Relaxed structures from a DFT study of RuCp adsorbed on Ru(10-15)

They can include metastable forms and reference structures, such as a clean host or a free molecule. Learned potentials proposed many of the starting structures, and made any amorphous part.

A slab (C5H5Ru81), relaxed in rev-vdW-DF2 with the first 40 atoms held:
91
Lattice="12.5651 0 0 -1.1695 10.7792 0 0 0 22.5" pbc="T T F"
Ru 6.883 0.747 6
Ru 6.591 3.442 6
Ru 6.299 6.136 6
Ru 6.006 8.831 6
Ru 0.308 0.034 6.134
Ru 0.016 2.728 6.134
Ru -0.276 5.423 6.134
Ru -0.569 8.118 6.134
Ru 4.544 1.856 6.804
Ru 4.252 4.551 6.804
Ru 3.96 7.246 6.804
Ru 3.667 9.941 6.804
Ru 10.535 1.143 6.937
Ru 10.242 3.838 6.937
Ru 9.95 6.533 6.937
Ru 9.657 9.227 6.937
Ru 2.498 0.271 7.607
Ru 2.205 2.966 7.607
Ru 1.913 5.661 7.607
Ru 1.621 8.355 7.607
Ru 8.196 2.252 7.741
Ru 7.903 4.947 7.741
Ru 7.611 7.642 7.741
Ru 7.318 10.337 7.741
Ru 0.159 1.381 8.411
Ru -0.134 4.075 8.411
Ru -0.426 6.77 8.411
Ru -0.718 9.465 8.411
Ru 6.149 0.667 8.544
Ru 5.857 3.362 8.544
Ru 5.564 6.057 8.544
Ru 5.272 8.752 8.544
Ru 10.385 2.49 9.214
Ru 10.092 5.185 9.214
Ru 9.8 7.88 9.214
Ru 9.508 10.574 9.214
Ru 3.81 1.777 9.348
Ru 3.518 4.471 9.348
Ru 3.225 7.166 9.348
Ru 2.933 9.861 9.348
Ru 8.349 0.906 10.009
Ru 8.048 3.596 10.004
Ru 7.757 6.295 10.017
Ru 7.463 8.994 10.005
Ru 1.767 0.193 10.112
Ru 1.478 2.884 10.112
Ru 1.181 5.582 10.12
Ru 0.89 8.275 10.119
Ru 5.997 2.009 10.802
Ru 5.711 4.713 10.799
Ru 5.419 7.402 10.798
Ru 5.12 10.104 10.8
Ru 11.963 1.298 10.945
Ru 11.68 3.999 10.946
Ru 11.392 6.689 10.928
Ru 11.098 9.378 10.946
Ru 3.927 0.426 11.641
Ru 3.637 3.121 11.647
Ru 3.335 5.817 11.646
Ru 9.625 2.409 11.737
Ru 9.346 5.055 11.745
Ru 9.043 7.847 11.745
Ru 3.048 8.508 11.653
Ru 8.748 10.491 11.738
Ru 1.575 1.535 12.325
Ru 1.313 4.209 12.325
Ru 0.979 6.922 12.329
Ru 0.723 9.639 12.326
Ru 7.553 0.821 12.473
Ru 7.247 3.5 12.475
Ru 6.961 6.208 12.531
Ru 6.661 8.918 12.474
Ru 11.911 2.658 13.087
Ru 11.556 5.357 13.094
Ru 11.264 8.025 13.095
Ru 11.035 10.737 13.087
Ru 5.314 1.941 13.236
Ru 5.022 4.636 13.231
Ru 4.73 7.33 13.231
Ru 4.436 10.022 13.236
Ru 9.275 6.453 13.913
H 6.863 6.142 15.651
C 7.938 6.286 15.716
H 8.141 8.529 15.728
H 8.724 4.177 15.758
C 8.92 5.246 15.786
C 8.611 7.55 15.77
C 10.205 5.866 15.88
C 10.014 7.292 15.871
H 11.158 5.352 15.997
H 10.797 8.04 15.983

A slab (C5H5Ru81), relaxed in rev-vdW-DF2 with the first 40 atoms held:
91
Lattice="12.5651 0 0 -1.1695 10.7792 0 0 0 22.5" pbc="T T F"
Ru 6.883 0.747 6
Ru 6.591 3.442 6
Ru 6.299 6.136 6
Ru 6.006 8.831 6
Ru 0.308 0.034 6.134
Ru 0.016 2.728 6.134
Ru -0.276 5.423 6.134
Ru -0.569 8.118 6.134
Ru 4.544 1.856 6.804
Ru 4.252 4.551 6.804
Ru 3.96 7.246 6.804
Ru 3.667 9.941 6.804
Ru 10.535 1.143 6.937
Ru 10.242 3.838 6.937
Ru 9.95 6.533 6.937
Ru 9.657 9.227 6.937
Ru 2.498 0.271 7.607
Ru 2.205 2.966 7.607
Ru 1.913 5.661 7.607
Ru 1.621 8.355 7.607
Ru 8.196 2.252 7.741
Ru 7.903 4.947 7.741
Ru 7.611 7.642 7.741
Ru 7.318 10.337 7.741
Ru 0.159 1.381 8.411
Ru -0.134 4.075 8.411
Ru -0.426 6.77 8.411
Ru -0.718 9.465 8.411
Ru 6.149 0.667 8.544
Ru 5.857 3.362 8.544
Ru 5.564 6.057 8.544
Ru 5.272 8.752 8.544
Ru 10.385 2.49 9.214
Ru 10.092 5.185 9.214
Ru 9.8 7.88 9.214
Ru 9.508 10.574 9.214
Ru 3.81 1.777 9.348
Ru 3.518 4.471 9.348
Ru 3.225 7.166 9.348
Ru 2.933 9.861 9.348
Ru 8.346 0.906 10.007
Ru 8.051 3.591 10.009
Ru 7.751 6.295 10.008
Ru 7.464 8.998 10.009
Ru 1.772 0.191 10.118
Ru 1.482 2.888 10.118
Ru 1.18 5.581 10.126
Ru 0.888 8.274 10.126
Ru 5.997 2.009 10.802
Ru 5.713 4.715 10.794
Ru 5.418 7.4 10.793
Ru 5.12 10.105 10.8
Ru 11.965 1.298 10.94
Ru 11.68 3.999 10.948
Ru 11.402 6.691 10.927
Ru 11.096 9.379 10.948
Ru 3.925 0.427 11.646
Ru 3.64 3.119 11.646
Ru 3.341 5.817 11.645
Ru 9.625 2.403 11.735
Ru 9.345 5.019 11.713
Ru 9.034 7.881 11.713
Ru 3.049 8.51 11.65
Ru 8.746 10.496 11.736
Ru 1.568 1.533 12.323
Ru 1.309 4.205 12.323
Ru 1.01 6.925 12.318
Ru 0.72 9.645 12.323
Ru 7.549 0.821 12.474
Ru 7.25 3.503 12.482
Ru 6.663 8.916 12.48
Ru 6.966 6.209 12.562
Ru 11.909 2.639 13.087
Ru 11.028 10.756 13.088
Ru 5.312 1.935 13.237
Ru 5.029 4.64 13.235
Ru 11.544 5.357 13.151
Ru 4.735 7.33 13.235
Ru 11.247 8.023 13.151
Ru 4.433 10.028 13.235
Ru 9.167 6.443 13.754
C -0.259 6.062 15.138
C -0.442 7.525 15.142
H 0.702 5.583 15.323
H 0.371 8.223 15.34
C 11.035 5.464 15.434
C 10.742 7.788 15.439
C 10.05 6.521 15.667
H 10.894 4.434 15.763
H 10.35 8.75 15.768
H 9.214 6.414 16.366

A slab (C5H5Ru81), relaxed in rev-vdW-DF2 with the first 40 atoms held:
91
Lattice="12.5651 0 0 -1.1695 10.7792 0 0 0 22.5" pbc="T T F"
Ru 6.883 0.747 6
Ru 6.591 3.442 6
Ru 6.299 6.136 6
Ru 6.006 8.831 6
Ru 0.308 0.034 6.134
Ru 0.016 2.728 6.134
Ru -0.276 5.423 6.134
Ru -0.569 8.118 6.134
Ru 4.544 1.856 6.804
Ru 4.252 4.551 6.804
Ru 3.96 7.246 6.804
Ru 3.667 9.941 6.804
Ru 10.535 1.143 6.937
Ru 10.242 3.838 6.937
Ru 9.95 6.533 6.937
Ru 9.657 9.227 6.937
Ru 2.498 0.271 7.607
Ru 2.205 2.966 7.607
Ru 1.913 5.661 7.607
Ru 1.621 8.355 7.607
Ru 8.196 2.252 7.741
Ru 7.903 4.947 7.741
Ru 7.611 7.642 7.741
Ru 7.318 10.337 7.741
Ru 0.159 1.381 8.411
Ru -0.134 4.075 8.411
Ru -0.426 6.77 8.411
Ru -0.718 9.465 8.411
Ru 6.149 0.667 8.544
Ru 5.857 3.362 8.544
Ru 5.564 6.057 8.544
Ru 5.272 8.752 8.544
Ru 10.385 2.49 9.214
Ru 10.092 5.185 9.214
Ru 9.8 7.88 9.214
Ru 9.508 10.574 9.214
Ru 3.81 1.777 9.348
Ru 3.518 4.471 9.348
Ru 3.225 7.166 9.348
Ru 2.933 9.861 9.348
Ru 8.34 0.901 10.004
Ru 8.049 3.6 10.017
Ru 7.755 6.299 10.005
Ru 7.472 8.99 10.009
Ru 1.77 0.19 10.112
Ru 1.474 2.887 10.12
Ru 1.183 5.58 10.119
Ru 0.89 8.277 10.112
Ru 6.003 2.019 10.799
Ru 5.711 4.708 10.798
Ru 5.413 7.41 10.8
Ru 5.12 10.094 10.802
Ru 11.973 1.304 10.946
Ru 11.684 3.994 10.928
Ru 11.39 6.683 10.946
Ru 11.086 9.383 10.945
Ru 3.93 0.426 11.647
Ru 3.628 3.122 11.646
Ru 3.05 8.51 11.641
Ru 9.639 2.36 11.745
Ru 9.335 5.152 11.746
Ru 3.341 5.814 11.653
Ru 9.04 7.796 11.738
Ru 8.748 10.493 11.737
Ru 1.605 1.514 12.325
Ru 1.271 4.228 12.329
Ru 1.016 6.944 12.326
Ru 0.698 9.619 12.325
Ru 7.54 0.806 12.475
Ru 7.254 3.514 12.531
Ru 6.954 6.223 12.474
Ru 6.675 8.906 12.473
Ru 11.848 2.662 13.094
Ru 11.557 5.33 13.095
Ru 11.327 8.042 13.087
Ru 11.034 10.742 13.087
Ru 5.315 1.942 13.232
Ru 5.022 4.636 13.231
Ru 4.729 7.328 13.236
Ru 4.437 10.025 13.236
Ru 9.568 3.763 13.913
H 8.906 1.499 15.735
H 7.146 3.556 15.652
C 8.227 3.646 15.717
C 9.155 2.556 15.774
C 8.963 4.872 15.783
H 8.543 5.875 15.752
C 10.47 3.109 15.873
C 10.351 4.542 15.877
H 11.395 2.545 15.984
H 11.172 5.249 15.993

A slab (C5H5Ru81), relaxed in rev-vdW-DF2 with the first 40 atoms held:
91
Lattice="12.5651 0 0 -1.1695 10.7792 0 0 0 22.5" pbc="T T F"
Ru 6.883 0.747 6
Ru 6.591 3.442 6
Ru 6.299 6.136 6
Ru 6.006 8.831 6
Ru 0.308 0.034 6.134
Ru 0.016 2.728 6.134
Ru -0.276 5.423 6.134
Ru -0.569 8.118 6.134
Ru 4.544 1.856 6.804
Ru 4.252 4.551 6.804
Ru 3.96 7.246 6.804
Ru 3.667 9.941 6.804
Ru 10.535 1.143 6.937
Ru 10.242 3.838 6.937
Ru 9.95 6.533 6.937
Ru 9.657 9.227 6.937
Ru 2.498 0.271 7.607
Ru 2.205 2.966 7.607
Ru 1.913 5.661 7.607
Ru 1.621 8.355 7.607
Ru 8.196 2.252 7.741
Ru 7.903 4.947 7.741
Ru 7.611 7.642 7.741
Ru 7.318 10.337 7.741
Ru 0.159 1.381 8.411
Ru -0.134 4.075 8.411
Ru -0.426 6.77 8.411
Ru -0.718 9.465 8.411
Ru 6.149 0.667 8.544
Ru 5.857 3.362 8.544
Ru 5.564 6.057 8.544
Ru 5.272 8.752 8.544
Ru 10.385 2.49 9.214
Ru 10.092 5.185 9.214
Ru 9.8 7.88 9.214
Ru 9.508 10.574 9.214
Ru 3.81 1.777 9.348
Ru 3.518 4.471 9.348
Ru 3.225 7.166 9.348
Ru 2.933 9.861 9.348
Ru 8.351 0.903 10.029
Ru 8.057 3.604 10.013
Ru 7.765 6.294 10.006
Ru 7.477 8.993 10.017
Ru 1.757 0.191 10.119
Ru 1.471 2.888 10.112
Ru 1.183 5.58 10.117
Ru 0.887 8.274 10.111
Ru 5.99 2.02 10.792
Ru 5.707 4.704 10.793
Ru 5.415 7.411 10.794
Ru 5.114 10.092 10.792
Ru 11.976 1.292 10.935
Ru 11.676 3.994 10.932
Ru 11.383 6.689 10.934
Ru 11.098 9.39 10.935
Ru 3.974 0.431 11.55
Ru 3.625 3.133 11.632
Ru 3.043 8.497 11.633
Ru 9.335 5.104 11.746
Ru 3.341 5.816 11.661
Ru 9.035 7.792 11.747
Ru 9.613 2.411 11.75
Ru 8.736 10.49 11.766
Ru 1.277 4.226 12.334
Ru 0.987 6.924 12.333
Ru 1.551 1.623 12.406
Ru 0.696 9.526 12.405
Ru 7.565 0.821 12.461
Ru 7.27 3.526 12.47
Ru 6.96 6.21 12.471
Ru 6.689 8.896 12.471
Ru 11.875 2.655 13.079
Ru 11.595 5.349 13.08
Ru 11.296 8.039 13.081
Ru 10.993 10.735 13.099
Ru 5.036 4.65 13.224
Ru 4.746 7.322 13.224
Ru 5.259 1.927 13.307
Ru 4.382 10.029 13.31
Ru 3.081 0.335 13.861
C 6.038 1.412 15.344
C 5.038 10.727 15.344
H 5.99 10.238 15.548
C 4.656 1.69 15.6
H 6.853 2.104 15.553
C 3.755 10.141 15.601
C 3.943 0.428 15.788
H 4.26 2.654 15.914
H 3.591 9.113 15.92
H 3.075 0.328 16.45
